Relaxed structures: Imm2 SrSi6N8(110) on P42/mnm TiO2(100)

2 cells of SrSi6N8(110) on 4 of TiO2(100), with [001] along [010]; the film is strained by −2.7% and −4.6% in the plane and +2.4% along its normal. The learned potential PET-MAD placed the film on the substrate, for up to three pairs of terminations. DFT then relaxed up to 6 Å on each side of the interface, with the rest of the substrate held and the rest of the film rigid, and the same atoms of each slab alone.

The interface (64 N, 64 O, 48 Si, 8 Sr and 32 Ti atoms), relaxed in r2SCAN+rVV10:
216
Lattice="0 4.5875 0 -11.8296 0 0 0 0 57.6" pbc="T T F"
O -8.874 1.715 7.056
O -5.917 1.715 7.056
O -2.959 1.715 7.056
O -0.002 1.715 7.056
Ti -10.354 2.211 8.031
Ti -7.397 2.211 8.031
Ti -4.44 2.211 8.031
Ti -1.482 2.211 8.031
O -11.827 3.413 8.813
O -8.87 3.413 8.813
O -5.912 3.413 8.813
O -2.955 3.413 8.813
O -10.35 1.005 9.4
O -7.393 1.005 9.4
O -4.435 1.005 9.4
O -1.478 1.005 9.4
Ti -8.882 4.555 10.273
Ti -5.925 4.555 10.273
Ti -2.967 4.555 10.273
Ti -0.01 4.555 10.273
O -10.352 3.74 11.168
O -7.394 3.74 11.168
O -4.437 3.74 11.168
O -1.479 3.74 11.168
O -8.872 1.45 11.682
O -5.914 1.45 11.682
O -2.957 1.45 11.682
O 0 1.45 11.682
Ti -10.351 2.294 12.587
Ti -7.394 2.294 12.587
Ti -4.436 2.294 12.587
Ti -1.479 2.294 12.587
O -8.872 3.192 13.485
O -5.915 3.192 13.485
O -2.957 3.192 13.485
O 0 3.192 13.485
O -10.351 0.898 13.982
O -7.394 0.898 13.982
O -4.436 0.898 13.982
O -1.479 0.898 13.982
Ti -8.872 0 14.88
Ti -5.915 0 14.88
Ti -2.957 0 14.88
Ti 0 0 14.88
O -10.351 3.689 15.778
O -7.394 3.689 15.778
O -4.436 3.689 15.778
O -1.479 3.689 15.778
O -8.872 1.396 16.276
O -5.915 1.396 16.276
O -2.957 1.396 16.276
O 0 1.396 16.276
Ti -10.351 2.294 17.174
Ti -7.394 2.294 17.174
Ti -4.436 2.294 17.174
Ti -1.479 2.294 17.174
O -8.872 3.192 18.072
O -5.915 3.192 18.072
O -2.957 3.192 18.072
O 0 3.192 18.072
O -10.351 0.898 18.57
O -7.394 0.898 18.57
O -4.436 0.898 18.57
O -1.479 0.898 18.57
Ti -8.872 0 19.468
Ti -5.915 0 19.468
Ti -2.957 0 19.468
Ti 0 0 19.468
O -1.461 3.634 20.35
O -10.351 3.677 20.389
O -7.389 3.654 20.404
O -4.459 3.651 20.386
O -11.788 1.342 20.947
O -5.918 1.357 20.929
O -3 1.299 20.977
O -8.889 1.357 20.951
Ti -7.389 2.249 21.743
Ti -4.468 2.324 21.722
Ti -1.443 2.322 21.721
Ti -10.399 2.386 21.724
O -2.923 3.25 22.539
O -8.854 3.234 22.694
O -0.03 3.237 22.734
O -5.952 3.165 22.801
O -1.485 0.884 23.241
O -4.578 0.951 23.336
O -10.238 1.087 23.342
O -7.396 0.928 23.367
Ti -3.066 0.048 23.731
Ti -11.683 0.307 24.03
Ti -8.87 4.466 23.977
Ti -5.982 4.473 24.191
O -3.962 3.312 24.754
O -10.493 3.715 25.074
O -7.717 3.887 25.265
N -0.168 1.466 25.564
O -2.667 0.488 25.752
N -5.562 4.544 26.161
Si -11.014 2.684 26.307
Si -3.968 3.995 26.255
Si -1.209 0.691 26.643
Si -6.98 3.74 26.773
N -6.869 2.149 27.149
N -0.556 3.736 27.085
N -9.829 2.066 27.32
N -3.512 3.408 27.7
Si -8.268 1.561 27.9
N -1.65 1.48 28.104
Si -1.91 3.164 28.106
N -7.871 4.44 28.104
Sr -5.019 1.432 28.822
Sr -10.621 3.639 29.262
N -7.985 2.018 29.586
Si -1.383 1.02 29.74
Si -7.436 3.648 29.652
N -1.627 3.913 29.666
N -11.665 1.468 30.158
N -5.838 3.837 30.153
N -2.577 1.738 30.829
N -8.549 4.213 30.863
Si -8.143 1.262 31.13
Si -2.216 3.385 31.195
Si -11.108 1.208 31.69
Si -5.193 3.502 31.69
N -9.531 1.834 31.902
N -3.616 4.128 31.902
N -5.053 1.834 32.032
N -10.968 4.128 32.032
Si -3.475 1.207 32.243
Si -9.39 3.501 32.243
Si -6.441 1.163 32.759
Si -0.526 3.456 32.759
N -0.127 1.827 33.089
N -6.041 4.12 33.089
N -2.864 1.529 33.763
N -8.778 3.823 33.763
Si -1.299 1.201 34.214
Si -7.213 3.495 34.214
N -6.863 1.817 34.308
N -0.948 4.111 34.308
Sr -9.776 1.332 35.029
Sr -3.861 3.626 35.029
N -0.836 1.82 35.766
N -6.751 4.114 35.766
Si -6.404 1.206 35.863
Si -0.489 3.499 35.863
N -4.841 1.549 36.315
N -10.755 3.842 36.315
N -7.571 1.832 36.991
N -1.656 4.125 36.991
Si -1.261 1.176 37.316
Si -7.176 3.469 37.316
Si -4.229 1.208 37.83
Si -10.144 3.502 37.83
N -2.652 1.834 38.042
N -8.567 4.128 38.042
N -10.004 1.834 38.172
N -4.089 4.128 38.172
Si -8.426 1.207 38.382
Si -2.511 3.501 38.382
Si -11.392 1.163 38.899
Si -5.477 3.456 38.899
N -5.077 1.827 39.229
N -10.992 4.12 39.229
N -7.815 1.529 39.903
N -1.9 3.823 39.903
Si -6.25 1.201 40.353
N -11.814 1.817 40.448
Si -0.335 3.495 40.353
N -5.899 4.111 40.448
Sr -2.897 1.332 41.169
Sr -8.812 3.626 41.169
N -5.787 1.82 41.905
N -11.702 4.114 41.905
Si -11.355 1.206 42.003
Si -5.44 3.499 42.003
N -9.792 1.549 42.455
N -3.877 3.842 42.455
N -0.692 1.832 43.131
N -6.607 4.125 43.131
Si -6.212 1.176 43.455
Si -0.297 3.469 43.455
Si -9.18 1.208 43.969
Si -3.265 3.502 43.969
N -7.603 1.834 44.181
N -1.688 4.128 44.181
N -3.126 1.834 44.312
N -9.04 4.128 44.312
Si -1.547 1.207 44.522
Si -7.462 3.501 44.522
Si -4.51 1.172 45.041
Si -10.425 3.466 45.041
N -10.044 1.831 45.372
N -4.129 4.124 45.372
N -0.959 1.538 46.046
N -6.874 3.832 46.046
Si -11.219 1.202 46.503
Si -5.304 3.496 46.503
N -4.894 1.834 46.563
N -10.809 4.128 46.563
Sr -7.912 1.363 47.281
Sr -1.997 3.657 47.281
N -10.882 1.839 48.103
N -4.968 4.132 48.103
Si -4.679 1.246 48.196
Si -10.594 3.54 48.196
N -3.075 1.534 48.688
N -8.989 3.828 48.688
N -6.025 1.827 49.004
N -0.11 4.121 49.004
Si -11.811 1.107 49.385
Si -5.896 3.401 49.385
Si -2.485 1.788 50.23
Si -8.4 4.082 50.23
N -0.882 1.813 50.572
N -6.797 4.106 50.572

The strained slab of Imm2 SrSi6N8(110) alone (64 N, 48 Si and 8 Sr atoms), relaxed in r2SCAN+rVV10:
120
Lattice="0 4.5875 0 -11.8296 0 0 0 0 38.4" pbc="T T F"
N -0.385 1.399 6.684
N -5.42 4.569 7.387
Si -3.801 4.256 7.544
Si -1.365 0.54 7.688
Si -11.376 2.335 7.729
N -7.089 2.209 8.027
Si -6.743 3.795 8.002
N -0.586 3.67 8.329
N -9.965 2.035 8.546
N -3.538 3.333 8.887
Si -8.342 1.594 8.977
N -7.773 4.511 9.232
N -1.706 1.395 9.253
Si -1.942 3.082 9.299
Sr -5.082 1.444 9.939
Sr -10.69 3.691 10.414
N -7.998 2.049 10.679
Si -7.466 3.68 10.792
N -1.65 3.876 10.845
Si -1.428 0.984 10.884
N -11.713 1.469 11.309
N -5.872 3.85 11.3
N -2.609 1.724 11.989
N -8.588 4.234 11.992
Si -8.177 1.288 12.244
Si -2.253 3.369 12.357
Si -11.143 1.212 12.832
Si -5.228 3.506 12.832
N -9.566 1.838 13.044
N -3.651 4.132 13.044
N -5.088 1.838 13.175
N -11.003 4.132 13.175
Si -3.51 1.211 13.385
Si -9.425 3.505 13.385
Si -6.476 1.167 13.901
Si -0.561 3.46 13.901
N -0.162 1.831 14.231
N -6.076 4.124 14.231
N -2.899 1.533 14.905
N -8.813 3.827 14.905
Si -1.334 1.205 15.356
Si -7.248 3.499 15.356
N -6.898 1.821 15.45
N -0.983 4.115 15.45
Sr -9.811 1.336 16.171
Sr -3.896 3.629 16.171
N -0.871 1.824 16.908
N -6.786 4.118 16.908
Si -6.439 1.209 17.005
Si -0.524 3.503 17.005
N -4.876 1.553 17.457
N -10.79 3.846 17.457
N -7.606 1.836 18.134
N -1.691 4.129 18.134
Si -1.296 1.179 18.458
Si -7.211 3.473 18.458
Si -4.264 1.212 18.972
Si -10.179 3.506 18.972
N -2.687 1.838 19.184
N -8.602 4.132 19.184
N -10.039 1.838 19.314
N -4.125 4.132 19.314
Si -8.461 1.211 19.524
Si -2.546 3.505 19.524
Si -11.427 1.167 20.041
Si -5.512 3.46 20.041
N -5.113 1.831 20.371
N -11.027 4.124 20.371
N -7.85 1.533 21.045
N -1.935 3.827 21.045
Si -6.285 1.205 21.495
Si -0.37 3.499 21.495
N -0.019 1.821 21.59
N -5.934 4.115 21.59
Sr -2.932 1.336 22.311
Sr -8.847 3.629 22.311
N -5.822 1.824 23.047
N -11.737 4.118 23.047
Si -11.39 1.209 23.145
Si -5.475 3.503 23.145
N -9.827 1.553 23.597
N -3.912 3.846 23.597
N -0.727 1.836 24.273
N -6.642 4.129 24.273
Si -6.247 1.179 24.597
Si -0.332 3.473 24.597
Si -9.215 1.212 25.111
Si -3.3 3.506 25.111
N -7.638 1.838 25.323
N -1.723 4.132 25.323
N -3.161 1.838 25.454
N -9.075 4.132 25.454
Si -1.582 1.211 25.664
Si -7.497 3.505 25.664
Si -4.545 1.176 26.183
Si -10.46 3.47 26.183
N -10.079 1.834 26.514
N -4.164 4.128 26.514
N -0.994 1.542 27.188
N -6.909 3.835 27.188
Si -11.254 1.206 27.646
Si -5.339 3.5 27.646
N -4.929 1.838 27.705
N -10.844 4.131 27.705
Sr -7.947 1.367 28.423
Sr -2.032 3.661 28.423
N -10.917 1.842 29.245
N -5.003 4.136 29.245
Si -4.714 1.25 29.338
Si -10.629 3.543 29.338
N -3.11 1.538 29.83
N -9.025 3.832 29.83
N -6.06 1.831 30.146
N -0.145 4.125 30.146
Si -0.016 1.111 30.527
Si -5.931 3.405 30.527
Si -2.52 1.792 31.372
Si -8.435 4.086 31.372
N -0.917 1.816 31.714
N -6.832 4.11 31.714
